Relaxed point defects in La2Sn2O7 (Fd-3m)

Each is one defect in a periodic cell, named by the atoms that it adds and removes. Nearby atoms may have rearranged, and its site needn't be the most stable one. Unless it was free, the lattice is the bulk crystal's, which may come from another functional.

Sn in place of one O atom (La16O55Sn17, charge +2), loosely relaxed in r2SCAN:
88
Lattice="0 10.728 0 -10.728 0 0 0 0 10.728" pbc="T T T"
La -2.72 2.72 0.02
Sn -5.327 5.377 0.004
La -0.047 5.416 0.016
Sn -7.999 0.309 0.303
O -6.663 4.056 0.95
O -1.433 9.368 0.901
O -4.11 1.32 1.317
O -6.219 6.74 1.312
O -9.367 6.753 1.318
O -4.064 8.862 1.292
O -0.935 1.357 1.358
O -9.42 3.649 1.377
O -4.014 4.52 1.354
O -1.811 6.7 1.351
O -9.513 10.001 1.412
O -1.364 4.027 1.833
O -6.782 9.424 1.956
La -2.718 0.022 2.72
La -5.266 2.745 2.744
Sn -0.03 2.698 2.699
La -8.067 5.416 2.733
Sn -2.675 5.378 2.694
Sn -5.376 8.049 2.696
La -0.015 8.044 2.682
Sn -8.079 10.694 3.011
O -4.025 6.708 3.528
O -9.418 1.375 3.648
O -1.363 1.831 4.028
O -9.885 4.03 4.033
O -6.716 4.015 4.014
O -3.542 4.017 4.017
O -1.332 6.231 4.019
O -6.714 7.179 4.024
O -4.499 9.406 4
O -1.336 9.409 4.008
O -6.665 0.946 4.05
O -8.998 9.347 4.127
O -4.015 1.355 4.517
O -9.39 6.698 4.511
La -5.347 5.337 5.339
La -2.64 8.022 5.328
Sn -5.327 0.005 5.374
La -0.049 0.019 5.417
La -8.067 2.733 5.414
Sn -2.675 2.695 5.378
Sn -0.007 5.367 5.369
Sn -8.05 8 5.391
O -6.705 9.389 6.141
O -1.332 4.019 6.234
O -3.925 6.613 6.613
O -6.217 1.314 6.734
O -1.812 1.352 6.7
O -4.024 3.528 6.707
O -9.39 4.512 6.701
O -7.144 6.686 6.686
O -0.841 6.708 6.709
O -4 9.837 6.671
O -9.366 1.321 6.751
O -9.343 8.887 6.758
O -6.714 4.025 7.177
O -1.317 9.397 7.165
La -5.286 7.937 7.935
La -7.959 10.623 7.946
Sn -5.377 2.697 8.047
La -0.012 2.68 8.047
La -2.642 5.327 8.021
Sn -8.048 5.39 8.001
Sn -2.68 10.723 7.979
Sn -0.004 8.055 8.055
O -4.064 1.293 8.856
O -9.344 6.755 8.883
O -6.502 9.205 9.201
O -3.428 9.325 9.325
O -1.436 0.897 9.369
O -6.781 1.958 9.419
O -4.5 4.002 9.405
O -1.336 4.007 9.409
O -8.992 4.125 9.35
O -6.703 6.144 9.388
O -1.318 7.164 9.396
O -9.947 9.426 9.431
O -3.999 6.673 9.837
O -9.519 1.408 9.998
La -5.081 10.545 10.539
La -7.962 7.951 10.617
Sn -8.075 3.011 10.701
Sn -2.679 7.98 10.723
Sn -0.238 10.708 10.709

Sn in place of one O atom (La16O55Sn17, charge +4), loosely relaxed in r2SCAN:
88
Lattice="0 10.728 0 -10.728 0 0 0 0 10.728" pbc="T T T"
La -2.681 2.743 0.02
Sn -5.328 5.381 0.006
La -0.088 5.384 0.012
Sn -2.642 7.97 0.008
Sn -7.768 0.358 0.357
O -6.676 4.032 0.914
O -1.358 9.351 0.898
O -4.051 1.346 1.345
O -0.86 1.322 1.324
O -9.376 3.55 1.315
O -4.015 4.518 1.348
O -9.411 6.697 1.349
O -6.23 6.736 1.316
O -4.01 8.856 1.317
O -9.279 9.961 1.261
O -1.818 6.669 1.353
O -1.349 4.011 1.821
O -6.746 9.449 1.937
La -2.678 0.022 2.743
Sn -0.007 2.666 2.666
La -8.064 5.38 2.743
Sn -2.687 5.36 2.698
Sn -5.362 8.038 2.699
La -0.069 7.965 2.726
La -5.258 2.755 2.756
Sn -8.065 10.58 3.052
O -9.374 1.316 3.545
O -4.033 6.696 3.554
O -6.676 0.912 4.031
O -1.348 1.819 4.012
O -9.885 4 3.999
O -6.691 4.031 4.032
O -3.55 4.018 4.018
O -1.351 6.223 4.02
O -6.731 7.192 4.02
O -4.503 9.399 4.019
O -1.367 9.369 4.028
O -9.054 9.28 4.123
O -4.015 1.348 4.516
O -9.387 6.655 4.514
Sn -5.328 0.006 5.38
La -0.087 0.013 5.384
La -8.065 2.743 5.379
Sn -2.686 2.698 5.36
La -5.365 5.371 5.372
Sn -0.025 5.351 5.352
Sn -8.066 7.97 5.396
La -2.701 8.034 5.368
O -1.35 4.019 6.227
O -6.728 9.391 6.172
O -6.229 1.317 6.733
O -9.411 1.351 6.693
O -1.818 1.353 6.67
O -4.032 3.555 6.696
O -9.387 4.515 6.655
O -7.131 6.734 6.733
O -0.884 6.697 6.697
O -9.361 8.869 6.738
O -4.053 9.846 6.741
O -4.093 6.763 6.763
O -1.323 9.395 7.14
O -6.731 4.02 7.192
La -8.063 10.656 7.824
Sn -2.641 0.008 7.97
Sn -5.362 2.7 8.037
La -0.068 2.724 7.967
Sn -8.066 5.396 7.97
La -2.702 5.368 8.033
La -5.374 8.039 8.039
Sn -0.026 8.035 8.033
O -4.011 1.317 8.852
O -9.362 6.738 8.864
O -9.054 4.123 9.28
O -3.391 9.313 9.313
O -1.358 0.895 9.352
O -6.748 1.94 9.447
O -4.504 4.02 9.399
O -1.367 4.027 9.369
O -6.728 6.172 9.39
O -1.324 7.141 9.394
O -9.925 9.392 9.391
O -6.905 9.712 9.709
O -4.053 6.741 9.843
O -9.281 1.261 9.964
Sn -8.065 3.053 10.581
La -4.847 10.584 10.583
La -8.064 7.825 10.651
Sn -0.144 10.682 10.684

Sn in place of one O atom (La16O55Sn17, charge +6), loosely relaxed in r2SCAN:
88
Lattice="0 10.728 0 -10.728 0 0 0 0 10.728" pbc="T T T"
Sn -0.31 0.04 0.04
La -2.704 2.758 0.03
La -0.109 5.392 0.041
O -6.693 4.038 0.915
O -1.44 9.366 0.907
O -9.396 6.713 1.34
O -6.184 6.754 1.296
O -4.083 8.835 1.3
O -4.05 1.36 1.359
O -0.989 1.388 1.388
O -9.382 3.579 1.409
O -4.01 4.528 1.363
O -1.839 6.698 1.353
O -9.468 10.149 1.415
O -6.891 10.128 1.492
O -1.332 4.046 1.817
Sn -0.042 2.704 2.704
Sn -2.642 5.358 2.707
Sn -5.237 7.925 2.709
La -0.053 8.009 2.707
La -2.704 0.03 2.757
La -5.237 2.772 2.769
La -8.094 5.371 2.767
Sn -8.132 10.694 3.009
O -9.379 1.409 3.576
O -3.976 6.657 3.617
O -6.726 7.239 3.921
O -4.541 9.406 3.934
O -6.692 0.916 4.036
O -1.331 1.815 4.046
O -9.893 4.028 4.028
O -6.683 4.05 4.049
O -3.506 4.003 4.002
O -1.315 6.241 4.022
O -1.352 9.384 4.035
O -8.978 9.307 4.095
O -4.009 1.365 4.527
O -9.375 6.668 4.505
Sn -8.037 7.949 5.349
Sn -5.299 10.725 5.326
La -0.106 0.041 5.391
Sn -2.641 2.708 5.357
La -8.095 2.767 5.37
La -5.319 5.368 5.369
Sn -0.01 5.369 5.369
La -2.63 8.021 5.386
O -6.664 9.342 6.093
O -1.314 4.022 6.245
O -9.395 1.34 6.712
O -1.838 1.353 6.698
O -3.974 3.616 6.656
O -9.375 4.507 6.668
O -7.113 6.679 6.677
O -4.032 6.74 6.739
O -0.855 6.716 6.716
O -9.329 8.848 6.728
O -4.01 9.828 6.673
O -6.183 1.297 6.753
O -6.725 3.922 7.239
O -1.255 9.426 7.223
La -7.955 10.587 7.601
Sn -5.236 2.71 7.924
Sn -8.036 5.35 7.948
La -0.049 2.705 8.008
La -2.63 5.389 8.021
Sn -10.699 8.043 8.043
La -5.311 8.025 8.022
Sn -2.677 10.717 7.978
O -4.084 1.301 8.833
O -9.33 6.729 8.846
O -8.976 4.095 9.306
O -6.662 6.096 9.34
O -3.462 9.313 9.312
O -1.44 0.907 9.366
O -4.54 3.937 9.403
O -1.351 4.034 9.383
O -1.256 7.223 9.425
O -6.888 9.489 9.487
O -9.727 9.555 9.556
O -4.01 6.675 9.823
O -9.467 1.414 10.147
O -6.89 1.492 10.145
La -7.955 7.601 10.586
La -4.976 10.626 10.627
Sn -8.133 3.009 10.696
Sn -5.299 5.328 10.723
Sn -2.678 7.979 10.716
Sn -8.156 10.658 10.661

Sn in place of one O atom (La16O55Sn17, charge +3, atomic moments summing to 0.7 μB), relaxed in r2SCAN:
88
Lattice="0 10.728 0 -10.728 0 0 0 0 10.728" pbc="T T T"
La -2.709 2.729 0.02
Sn -5.322 5.374 0.004
La -0.07 5.409 0.017
Sn -2.672 7.98 0.001
Sn -7.957 0.361 0.36
O -6.663 4.033 0.931
O -1.406 9.359 0.902
O -4.094 1.328 1.325
O -0.917 1.347 1.348
O -9.382 6.733 1.328
O -6.22 6.729 1.316
O -4.053 8.861 1.299
O -9.392 3.603 1.35
O -4.012 4.517 1.353
O -1.818 6.691 1.352
O -9.438 10.008 1.385
O -1.351 4.025 1.827
O -6.784 9.428 1.947
La -2.708 0.02 2.728
Sn -0.02 2.684 2.685
La -8.069 5.399 2.738
Sn -2.677 5.371 2.696
Sn -5.371 8.04 2.698
La -0.039 8.009 2.7
La -5.254 2.751 2.751
Sn -8.075 10.624 3.059
O -4.026 6.702 3.537
O -9.391 1.35 3.603
O -6.664 0.93 4.032
O -1.351 1.825 4.026
O -9.887 4.017 4.017
O -6.706 4.019 4.019
O -3.539 4.016 4.016
O -1.337 6.231 4.018
O -6.723 7.185 4.021
O -4.502 9.403 4.002
O -1.347 9.395 4.015
O -9.035 9.306 4.141
O -4.012 1.354 4.515
O -9.386 6.675 4.513
La -2.661 8.022 5.345
Sn -5.322 0.005 5.372
La -0.07 0.019 5.41
La -8.07 2.738 5.399
Sn -2.676 2.696 5.371
La -5.349 5.35 5.35
Sn -0.015 5.363 5.363
Sn -8.057 7.981 5.399
O -6.72 9.398 6.141
O -1.337 4.018 6.234
O -9.382 1.33 6.732
O -6.219 1.317 6.727
O -1.818 1.353 6.691
O -4.026 3.538 6.702
O -9.386 4.515 6.676
O -7.13 6.705 6.704
O -3.983 6.665 6.662
O -0.852 6.709 6.709
O -4.016 9.839 6.693
O -9.344 8.882 6.759
O -6.723 4.022 7.184
O -1.313 9.402 7.169
La -7.982 10.633 7.887
Sn -2.671 0.001 7.979
Sn -5.371 2.699 8.039
La -0.037 2.698 8.009
La -2.663 5.346 8.022
Sn -8.056 5.399 7.981
La -5.315 7.983 7.981
Sn -0.004 8.057 8.056
O -4.053 1.3 8.856
O -9.345 6.759 8.879
O -9.033 4.141 9.307
O -6.593 9.304 9.3
O -3.423 9.328 9.328
O -1.407 0.899 9.36
O -6.783 1.948 9.427
O -4.503 4.004 9.402
O -1.348 4.014 9.394
O -6.719 6.144 9.396
O -1.314 7.169 9.401
O -9.907 9.436 9.437
O -4.016 6.694 9.836
O -9.44 1.384 10.011
Sn -8.074 3.059 10.626
La -7.982 7.889 10.63
La -5.017 10.56 10.557
Sn -0.218 10.703 10.704

Sn in place of one O atom (La16O55Sn17, charge +1, atomic moments summing to 0.9 μB), loosely relaxed in r2SCAN:
88
Lattice="0 10.728 0 -10.728 0 0 0 0 10.728" pbc="T T T"
La -2.72 2.709 0.018
Sn -8.036 3.011 0.004
Sn -5.323 5.381 0.007
La -0.038 5.41 0.021
Sn -8.039 0.373 0.371
O -1.477 9.377 0.884
O -6.634 4.087 0.978
O -4.12 1.324 1.323
O -9.368 6.748 1.323
O -6.21 6.725 1.318
O -1.808 6.7 1.345
O -4.057 8.853 1.292
O -9.585 9.891 1.323
O -0.914 1.352 1.353
O -9.443 3.708 1.392
O -3.996 4.524 1.351
O -1.374 4.015 1.839
O -6.742 9.349 1.946
La -2.718 0.019 2.71
Sn -0.02 2.702 2.704
La -8.065 5.421 2.732
Sn -2.665 5.378 2.694
Sn -5.365 8.035 2.697
La -0.002 8.071 2.661
La -5.253 2.757 2.758
Sn -8.038 0.002 3.009
O -4.014 6.705 3.534
O -9.443 1.392 3.709
O -1.373 1.838 4.016
O -9.88 4.044 4.043
O -6.713 4.02 4.02
O -3.542 4.024 4.024
O -1.331 6.232 4.022
O -6.699 7.164 4.046
O -4.488 9.404 4.007
O -1.336 9.411 4.005
O -6.634 0.977 4.084
O -8.973 9.365 4.109
O -3.996 1.351 4.523
O -9.391 6.714 4.511
La -5.354 5.346 5.346
La -2.639 8.023 5.326
Sn -5.324 0.007 5.379
La -0.037 0.022 5.411
La -8.064 2.732 5.421
Sn -2.665 2.694 5.379
Sn -0.001 5.37 5.37
Sn -8.045 8.015 5.388
O -1.331 4.022 6.234
O -6.701 9.392 6.153
O -3.929 6.623 6.623
O -9.367 1.326 6.748
O -6.209 1.319 6.723
O -1.807 1.345 6.701
O -4.013 3.534 6.705
O -9.391 4.513 6.714
O -7.154 6.695 6.693
O -0.846 6.704 6.704
O -9.353 8.891 6.739
O -4.002 9.829 6.669
O -6.699 4.047 7.163
O -1.329 9.386 7.161
La -5.303 7.943 7.941
Sn -5.365 2.698 8.034
La -2.641 5.327 8.024
Sn -8.044 5.389 8.014
Sn -0.001 8.043 8.042
La -7.973 10.659 7.988
Sn -2.692 10.714 7.979
La -0.002 2.66 8.071
O -4.057 1.293 8.848
O -9.353 6.739 8.887
O -6.528 9.211 9.209
O -6.741 1.948 9.349
O -3.463 9.315 9.315
O -1.478 0.881 9.378
O -4.487 4.009 9.403
O -1.337 4.004 9.411
O -8.971 4.11 9.365
O -6.7 6.154 9.39
O -1.33 7.161 9.385
O -9.954 9.392 9.393
O -4.002 6.671 9.828
O -9.585 1.324 9.889
La -5.116 10.551 10.546
La -7.974 7.989 10.655
Sn -2.692 7.98 10.714
Sn -0.247 10.679 10.679

Sn in place of one O atom (La16O55Sn17, charge +5, atomic moments summing to 0.7 μB), loosely relaxed in r2SCAN:
88
Lattice="0 10.728 0 -10.728 0 0 0 0 10.728" pbc="T T T"
La -2.682 2.747 0.031
Sn -5.329 5.387 0.008
La -0.1 5.372 0.021
Sn -2.634 7.961 0
Sn -7.784 0.232 0.233
O -6.695 4.068 0.933
O -1.36 9.348 0.899
O -0.874 1.33 1.331
O -4.053 1.351 1.349
O -9.387 3.558 1.347
O -9.415 6.698 1.341
O -6.234 6.801 1.288
O -3.998 8.853 1.315
O -9.281 10.004 1.277
O -4.027 4.531 1.355
O -1.818 6.668 1.353
O -1.36 4.016 1.822
O -6.694 9.739 1.786
La -2.682 0.03 2.746
Sn -0.028 2.679 2.678
Sn -2.688 5.366 2.702
Sn -5.329 8.044 2.679
La -0.073 7.967 2.726
La -5.247 2.768 2.766
La -8.075 5.39 2.753
Sn -8.083 10.637 3.049
O -9.386 1.347 3.553
O -4.04 6.696 3.56
O -1.359 1.821 4.016
O -9.893 4.01 4.009
O -6.692 4.043 4.041
O -3.55 4.021 4.021
O -1.353 6.229 4.021
O -6.747 7.253 3.953
O -4.532 9.418 3.991
O -1.37 9.371 4.024
O -6.695 0.934 4.067
O -9.027 9.29 4.096
O -4.027 1.357 4.53
O -9.39 6.659 4.51
Sn -5.33 0.009 5.387
La -0.101 0.022 5.371
Sn -2.688 2.702 5.366
La -8.076 2.753 5.388
La -5.349 5.368 5.368
Sn -0.03 5.356 5.357
Sn -8.061 7.964 5.374
La -2.691 8.032 5.368
O -1.352 4.02 6.233
O -6.721 9.375 6.161
O -9.414 1.341 6.695
O -1.817 1.354 6.668
O -4.038 3.561 6.695
O -9.39 4.511 6.659
O -7.126 6.698 6.698
O -0.893 6.698 6.698
O -9.363 8.848 6.721
O -4.046 9.841 6.728
O -6.233 1.288 6.801
O -4.084 6.756 6.756
O -1.308 9.397 7.138
O -6.747 3.954 7.251
La -8.08 10.6 7.765
Sn -2.633 0.001 7.96
Sn -5.329 2.681 8.043
La -0.071 2.724 7.966
Sn -8.061 5.374 7.963
La -2.691 5.369 8.031
La -5.362 8.032 8.033
Sn -0.027 8.032 8.031
O -3.996 1.317 8.849
O -9.363 6.721 8.845
O -1.359 0.896 9.348
O -9.026 4.096 9.29
O -3.381 9.305 9.304
O -4.531 3.993 9.417
O -1.369 4.023 9.371
O -6.721 6.16 9.374
O -1.309 7.14 9.396
O -9.905 9.403 9.403
O -6.883 9.651 9.649
O -6.695 1.788 9.737
O -4.046 6.729 9.837
O -9.282 1.277 10.01
Sn -8.084 3.049 10.638
La -8.081 7.763 10.597
La -4.817 10.583 10.579
Sn -0.168 10.691 10.693

Sn in place of one O atom (La16O55Sn17, charge -1, atomic moments summing to 0.6 μB), loosely relaxed in r2SCAN:
88
Lattice="0 10.728 0 -10.728 0 0 0 0 10.728" pbc="T T T"
La -8.007 8.101 0.06
O -6.818 4.206 0.739
O -1.443 9.425 0.825
O -3.867 1.343 1.336
O -0.778 1.342 1.336
O -9.578 3.757 1.321
O -9.355 6.704 1.337
O -6.171 6.705 1.338
O -1.795 6.706 1.337
O -4.022 8.865 1.307
Sn -7.052 1.362 1.364
O -4.015 4.552 1.367
O -9.577 9.653 1.353
O -1.444 3.984 1.861
O -6.822 9.205 1.932
La -8.006 5.301 2.613
Sn -0.025 2.705 2.704
Sn -2.659 5.408 2.698
Sn -5.368 8.036 2.698
La -0.02 7.974 2.699
La -2.63 10.711 2.69
La -4.973 2.832 2.83
Sn -8.294 10.536 2.861
O -3.992 6.739 3.544
O -9.579 1.321 3.751
O -1.444 1.86 3.982
O -9.862 4.021 4.02
O -6.614 4.006 4.007
O -1.319 6.23 4.032
O -4.469 9.402 4.006
O -1.332 9.364 4.046
O -6.682 7.161 4.073
O -9.078 9.269 4.136
O -6.819 0.742 4.203
O -3.462 4.157 4.154
O -4.015 1.37 4.548
O -9.36 6.671 4.509
La -8.008 2.615 5.298
Sn -2.659 2.7 5.405
Sn -10.699 5.363 5.361
La -5.403 5.392 5.39
Sn -8.045 8.006 5.399
La -2.681 8.04 5.367
Sn -5.367 10.707 5.374
La -0.02 10.709 5.432
O -1.319 4.034 6.23
O -6.683 9.333 6.248
O -9.354 1.341 6.7
O -6.174 1.341 6.704
O -1.793 1.34 6.703
O -3.992 3.549 6.735
O -9.36 4.513 6.67
O -7.17 6.703 6.702
O -4.017 6.707 6.703
O -0.845 6.704 6.702
O -9.362 8.893 6.734
O -3.992 9.86 6.672
O -6.683 4.072 7.165
O -1.321 9.375 7.182
Sn -5.366 2.701 8.033
La -0.017 2.7 7.972
Sn -8.045 5.4 8.006
La -2.68 5.371 8.038
Sn -10.701 8.045 8.044
La -5.402 8.022 8.021
Sn -2.659 10.71 8.004
La -8.009 0.06 8.098
O -4.012 1.314 8.853
O -9.364 6.732 8.89
O -6.797 1.915 9.221
O -9.073 4.132 9.267
O -6.683 6.25 9.331
O -3.472 9.267 9.262
O -1.44 0.825 9.423
O -4.467 4.01 9.398
O -1.329 4.047 9.361
O -1.324 7.184 9.374
O -9.864 9.384 9.386
O -6.623 9.405 9.404
O -9.572 1.351 9.645
O -3.993 6.676 9.854
Sn -8.293 2.86 10.539
La -5.001 10.599 10.577
La -2.626 2.697 10.712
Sn -5.366 5.377 10.704
La -0.018 5.434 10.706
Sn -2.664 8.008 10.708
Sn -0.026 10.702 10.701

Sn in place of one La atom (La15O56Sn17, charge +1), loosely relaxed in r2SCAN:
88
Lattice="0 10.728 0 -10.728 0 0 0 0 10.728" pbc="T T T"
Sn -8.055 2.671 0.008
Sn -5.365 5.361 0.027
Sn -0.002 10.725 0.002
O -6.707 4.017 0.892
O -1.345 9.382 0.858
O -1.813 6.713 1.316
O -4.015 8.911 1.319
O -0.857 1.337 1.353
O -7.192 1.36 1.38
O -4.051 1.355 1.361
O -9.364 3.536 1.383
O -4.023 4.495 1.383
O -9.369 6.672 1.361
O -6.232 6.7 1.39
O -9.389 9.869 1.351
O -1.326 4.004 1.82
O -6.723 9.397 1.824
Sn -2.615 5.359 2.636
Sn -5.368 8.107 2.642
Sn -8.055 0.013 2.701
La -2.663 0.017 2.675
Sn -10.712 2.671 2.701
La -5.408 2.651 2.687
La -8.07 5.324 2.691
La -10.707 8.059 2.673
O -4.004 6.719 3.454
O -9.411 1.315 3.569
O -6.705 0.896 4.037
O -1.384 1.88 4.017
O -9.831 4.02 4.04
O -1.326 6.231 4.004
O -8.848 9.341 4.015
O -4.495 9.398 4.006
O -3.606 4.195 4.129
O -6.527 7.113 4.14
O -1.34 9.384 4.051
O -6.446 4.277 4.214
O -4.04 1.379 4.484
O -9.345 6.685 4.485
Sn -5.107 5.603 4.808
La -10.691 0.037 5.365
Sn -5.365 0.002 5.365
Sn -2.712 2.682 5.403
Sn -10.726 5.362 5.364
Sn -8.046 8.016 5.404
La -2.639 8.091 5.428
La -7.937 2.789 5.479
O -1.361 4.032 6.219
O -6.697 9.369 6.216
O -4.252 6.475 6.356
O -6.214 1.317 6.726
O -1.806 1.319 6.696
O -9.336 1.394 6.692
O -9.412 4.514 6.727
O -0.882 6.717 6.679
O -9.414 8.926 6.693
O -4.013 9.844 6.681
O -3.996 3.466 6.785
O -7.282 6.756 6.814
O -1.357 9.374 7.189
O -6.831 3.902 7.341
La -2.784 5.304 7.976
La -5.428 7.94 7.972
Sn -0.006 8.042 8.047
Sn -2.688 10.724 8.047
Sn -5.378 2.667 8.081
La -0.009 2.684 8.054
Sn -8.066 5.35 8.087
La -8.042 10.723 8.051
O -4.028 1.319 8.93
O -9.418 6.697 8.938
O -1.403 4.051 9.34
O -6.678 9.324 9.34
O -1.345 0.859 9.39
O -6.698 1.775 9.435
O -8.958 4.03 9.438
O -4.511 4.011 9.422
O -6.721 6.214 9.429
O -1.369 7.178 9.353
O -9.868 9.382 9.389
O -3.553 9.369 9.361
O -4.042 6.69 9.842
O -9.391 1.336 9.866
La -2.685 2.669 10.714
La -0.021 5.381 10.686
La -8.06 8.042 10.718
Sn -2.686 8.043 10.693
La -5.35 10.711 10.685
